Relaxed surfaces of Ba2Ni2Sn3Sb (Pmma)

Miller indices refer to the conventional cell with roughly a = 4.7 Å, b = 4.8 Å, c = 18.7 Å. A slab's termination, or an adsorbate's site, needn't be the most stable one. Unless it was free, the lattice is the bulk crystal's, which may come from another functional.

A (001) slab (4 Ba, 4 Ni, 2 Sb and 6 Sn atoms), relaxed in r2SCAN:
16
Lattice="4.6855 0 0 0 4.8086 0 0 0 32.4897" pbc="T T F"
Sb 1.171 2.404 8.104
Ba 3.514 0 8.705
Ni 1.171 2.404 10.541
Sn 1.171 0 11.629
Sn 3.514 2.404 11.618
Ni 3.514 0 12.777
Ba 1.171 2.404 14.296
Sn 3.514 0 15.345
Sn 1.171 0 17.145
Ba 3.514 2.404 18.194
Ni 1.171 0 19.712
Sn 3.514 0 20.86
Sn 1.171 2.404 20.872
Ni 3.514 2.404 21.949
Ba 1.171 0 23.785
Sb 3.514 2.404 24.385

A (001) slab with H added as an adsorbate (8 Ba, 1 H, 8 Ni, 4 Sb and 12 Sn atoms), relaxed in r2SCAN with the first 16 atoms held:
33
Lattice="4.6855 4.8086 0 -4.6855 4.8086 0 0 0 32.4897" pbc="T T F"
Sb 1.171 2.404 6.854
Sb 1.171 7.213 6.854
Ba -1.171 4.809 7.455
Ba 3.514 4.809 7.455
Ni 1.171 2.404 9.291
Ni 1.171 7.213 9.291
Sn -1.171 2.404 10.368
Sn -3.514 4.809 10.379
Sn 1.171 4.809 10.379
Sn -1.171 7.213 10.368
Ni -1.171 4.809 11.527
Ni 3.514 4.809 11.527
Ba 1.171 2.404 13.046
Ba 1.171 7.213 13.046
Sn -1.171 4.809 14.095
Sn 3.514 4.809 14.095
Sn -3.514 4.823 15.891
Sn 1.172 4.794 15.891
Ba -1.183 2.404 16.942
Ba -1.16 7.213 16.957
Ni -3.525 4.806 18.455
Ni 1.16 4.811 18.455
Sn 1.157 2.404 19.604
Sn -1.181 4.8 19.591
Sn 3.504 4.817 19.591
Sn 1.184 7.213 19.64
Ni -1.16 2.404 20.713
Ni -1.184 7.213 20.686
Ba 1.158 4.737 22.498
Ba -3.528 4.88 22.498
Sb -1.104 7.213 23.118
Sb -1.295 2.404 23.21
H 0.392 2.404 23.757

A (001) slab with H added as an adsorbate (8 Ba, 1 H, 8 Ni, 4 Sb and 12 Sn atoms), relaxed in r2SCAN with the first 16 atoms held:
33
Lattice="4.6855 4.8086 0 -4.6855 4.8086 0 0 0 32.4897" pbc="T T F"
Sb 1.171 2.404 6.854
Sb 1.171 7.213 6.854
Ba -1.171 4.809 7.455
Ba 3.514 4.809 7.455
Ni 1.171 2.404 9.291
Ni 1.171 7.213 9.291
Sn -1.171 2.404 10.368
Sn -3.514 4.809 10.379
Sn 1.171 4.809 10.379
Sn -1.171 7.213 10.368
Ni -1.171 4.809 11.527
Ni 3.514 4.809 11.527
Ba 1.171 2.404 13.046
Ba 1.171 7.213 13.046
Sn -1.171 4.809 14.095
Sn 3.514 4.809 14.095
Sn -3.514 4.786 15.889
Sn 1.171 4.831 15.889
Ba -1.156 2.404 16.948
Ba -1.187 7.213 16.948
Ni -3.514 4.79 18.454
Ni 1.171 4.827 18.454
Sn 1.171 2.404 19.605
Sn -1.171 4.809 19.592
Sn 3.514 4.809 19.592
Sn 1.171 7.213 19.64
Ni -1.184 2.404 20.708
Ni -1.159 7.213 20.708
Ba 1.171 4.666 22.496
Ba -3.514 4.951 22.496
Sb -1.388 2.404 23.162
Sb -0.955 7.213 23.162
H 1.171 7.213 23.387

A (001) slab with CO added as an adsorbate (8 Ba, 1 C, 8 Ni, 1 O, 4 Sb and 12 Sn atoms), relaxed in r2SCAN with the first 16 atoms held:
34
Lattice="4.6855 4.8086 0 -4.6855 4.8086 0 0 0 32.4897" pbc="T T F"
Sb 1.171 2.404 6.854
Sb 1.171 7.213 6.854
Ba -1.171 4.809 7.455
Ba 3.514 4.809 7.455
Ni 1.171 2.404 9.291
Ni 1.171 7.213 9.291
Sn -1.171 2.404 10.368
Sn -3.514 4.809 10.379
Sn 1.171 4.809 10.379
Sn -1.171 7.213 10.368
Ni -1.171 4.809 11.527
Ni 3.514 4.809 11.527
Ba 1.171 2.404 13.046
Ba 1.171 7.213 13.046
Sn -1.171 4.809 14.095
Sn 3.514 4.809 14.095
Sn -3.514 4.809 15.891
Sn 1.171 4.809 15.885
Ba -1.171 2.404 16.938
Ba -1.171 7.213 16.938
Ni -3.514 4.809 18.458
Ni 1.171 4.809 18.453
Sn 1.171 2.41 19.605
Sn -1.167 4.809 19.603
Sn 3.51 4.809 19.603
Sn 1.171 7.207 19.605
Ni -1.171 2.404 20.685
Ni -1.171 7.213 20.685
Ba -3.514 4.809 22.508
Ba 1.171 4.809 22.559
Sb -1.171 2.404 23.12
Sb -1.171 7.213 23.12
C -3.514 4.809 25.497
O -3.514 4.809 26.625

A (001) slab with CO added as an adsorbate (8 Ba, 1 C, 8 Ni, 1 O, 4 Sb and 12 Sn atoms), relaxed in r2SCAN with the first 16 atoms held:
34
Lattice="4.6855 4.8086 0 -4.6855 4.8086 0 0 0 32.4897" pbc="T T F"
Sb 1.171 2.404 6.854
Sb 1.171 7.213 6.854
Ba -1.171 4.809 7.455
Ba 3.514 4.809 7.455
Ni 1.171 2.404 9.291
Ni 1.171 7.213 9.291
Sn -1.171 2.404 10.368
Sn -3.514 4.809 10.379
Sn 1.171 4.809 10.379
Sn -1.171 7.213 10.368
Ni -1.171 4.809 11.527
Ni 3.514 4.809 11.527
Ba 1.171 2.404 13.046
Ba 1.171 7.213 13.046
Sn -1.171 4.809 14.095
Sn 3.514 4.809 14.095
Sn -3.514 4.845 15.886
Sn 1.171 4.773 15.886
Ba -1.203 2.404 16.95
Ba -1.14 7.213 16.95
Ni -3.514 4.81 18.451
Ni 1.171 4.807 18.451
Sn 1.171 2.404 19.602
Sn -1.171 4.809 19.592
Sn 3.514 4.809 19.592
Sn 1.171 7.213 19.644
Ni -1.118 2.404 20.724
Ni -1.225 7.213 20.724
Ba -3.514 4.671 22.436
Ba 1.171 4.946 22.436
Sb -1.01 2.404 23.195
Sb -1.333 7.213 23.195
C 1.171 2.404 24.237
O 1.171 2.404 25.417
